Relaxed structures: Al0.75Ga0.25As/Al0.5625Ga0.4375As0.75P0.25 on Al0.25Ga0.75As(001)

Each layer is strained to the substrate's lattice, and an alloy is one quasirandom cell.

Bulk Al0.5625Ga0.4375As0.75P0.25, strained in its (001) plane (9 Al, 12 As, 7 Ga and 4 P atoms), relaxed in r2SCAN+rVV10:
32
Lattice="7.9974 0 0 0 7.9974 0 0 0 11.1214" pbc="T T T"
Ga 4.003 4.041 0.66
Ga 7.996 3.998 0.71
Ga 4.042 7.958 0.698
Al 7.952 7.992 0.758
As 2.022 4.005 2.096
As 5.977 4.005 2.098
As 2.022 7.992 2.097
P 5.974 7.989 2.1
Al 2.055 1.999 3.496
Ga 5.941 1.957 3.463
Al 2.049 6 3.508
Al 5.948 6.039 3.476
As 7.991 1.991 4.847
As 7.989 6.005 4.846
P 4.005 1.995 4.856
P 4.006 6.002 4.859
Al 4 0.004 6.185
Ga 4.007 3.994 6.186
Al 7.989 4.003 6.248
Al 7.996 7.992 6.264
As 2.017 4.01 7.636
As 5.98 4.011 7.637
As 2.022 7.987 7.632
As 5.975 7.986 7.634
Ga 2.007 1.994 9.033
Ga 5.99 2.001 9.024
Al 2.052 6.007 9.078
Al 5.946 6 9.068
As 4.006 1.993 10.436
As 7.991 1.987 10.44
P 4.007 6.008 10.439
As 7.99 6.009 10.435

A superlattice of the two layers (32 Al, 41 As, 16 Ga and 7 P atoms), relaxed in r2SCAN:
96
Lattice="7.9974 0 0 0 7.9974 0 0 0 33.6903" pbc="T T T"
Al 4.001 0 0.668
Al 7.995 0.004 0.734
Ga 4.01 3.996 0.655
Al 7.984 3.995 0.712
As 2.018 0.002 2.114
As 5.979 0.002 2.119
As 2.012 3.996 2.097
As 5.984 3.997 2.119
Al 2.01 2.002 3.528
Al 5.987 1.998 3.535
Al 2.008 5.995 3.525
Al 5.987 5.999 3.533
As 0.001 2.001 4.938
As 0 5.996 4.938
As 3.996 2.001 4.957
As 3.997 5.997 4.955
Al 0.002 0.001 6.36
Ga 3.998 0.001 6.376
Al 0.001 3.997 6.361
Ga 3.999 3.998 6.378
As 1.994 0 7.79
As 1.993 4 7.789
As 6.004 4.002 7.788
As 6.003 7.994 7.789
Al 2.001 2.002 9.202
Ga 5.996 2.002 9.208
Al 2.001 5.997 9.206
Al 5.995 5.996 9.213
As 0.005 2.001 10.625
As 3.994 1.997 10.629
As 0.002 5.996 10.624
As 3.996 6 10.628
Al 0 0 12.039
Al 0.003 3.999 12.043
Ga 3.996 3.998 12.051
Al 4 7.996 12.051
As 1.995 0.001 13.462
As 6.004 0 13.46
As 1.993 3.998 13.483
As 6.005 3.999 13.463
Al 1.994 1.989 14.895
Al 6.004 2 14.878
Al 1.991 6.009 14.893
Al 6.007 5.998 14.876
As 4.008 1.989 16.284
As 7.989 1.985 16.313
As 4.008 6.009 16.285
As 7.988 6.012 16.316
Ga 4.045 0.002 17.723
Ga 4.002 3.997 17.681
Ga 7.996 3.996 17.717
Al 7.952 0.003 17.761
As 2.016 0.002 19.113
P 5.981 -0.001 19.118
As 2.018 3.997 19.114
As 5.981 4 19.114
Al 2.047 1.998 20.522
Ga 5.95 1.959 20.487
Al 2.05 6 20.518
Al 5.948 6.04 20.489
P 4.005 1.994 21.874
As 7.991 1.991 21.882
P 4.005 6.003 21.872
As 7.99 6.005 21.862
Al 4 0.002 23.206
Ga 4.006 3.995 23.205
Al 7.99 4.006 23.272
Al 7.996 7.988 23.288
As 2.018 4.011 24.661
As 5.979 4.014 24.66
As 2.023 7.984 24.657
As 5.974 7.983 24.657
Ga 5.99 2 26.046
Ga 2.008 1.993 26.059
Al 2.051 6.005 26.105
Al 5.946 5.999 26.096
As 4.007 1.993 27.466
As 7.99 1.987 27.469
P 4.006 6.006 27.468
As 7.99 6.008 27.466
Ga 4.002 4.042 28.817
Ga 4.041 7.956 28.85
Ga 7.996 3.998 28.869
Al 7.953 7.992 28.91
As 2.023 4.006 30.258
As 5.976 4.008 30.257
As 2.022 7.99 30.253
P 5.974 7.987 30.253
Ga 5.938 1.956 31.616
Al 5.948 6.042 31.638
Al 2.059 1.997 31.654
Al 2.049 6.001 31.672
P 4.007 1.99 33.019
As 7.99 1.991 32.996
P 4.007 6.006 33.022
As 7.987 6.008 33.013
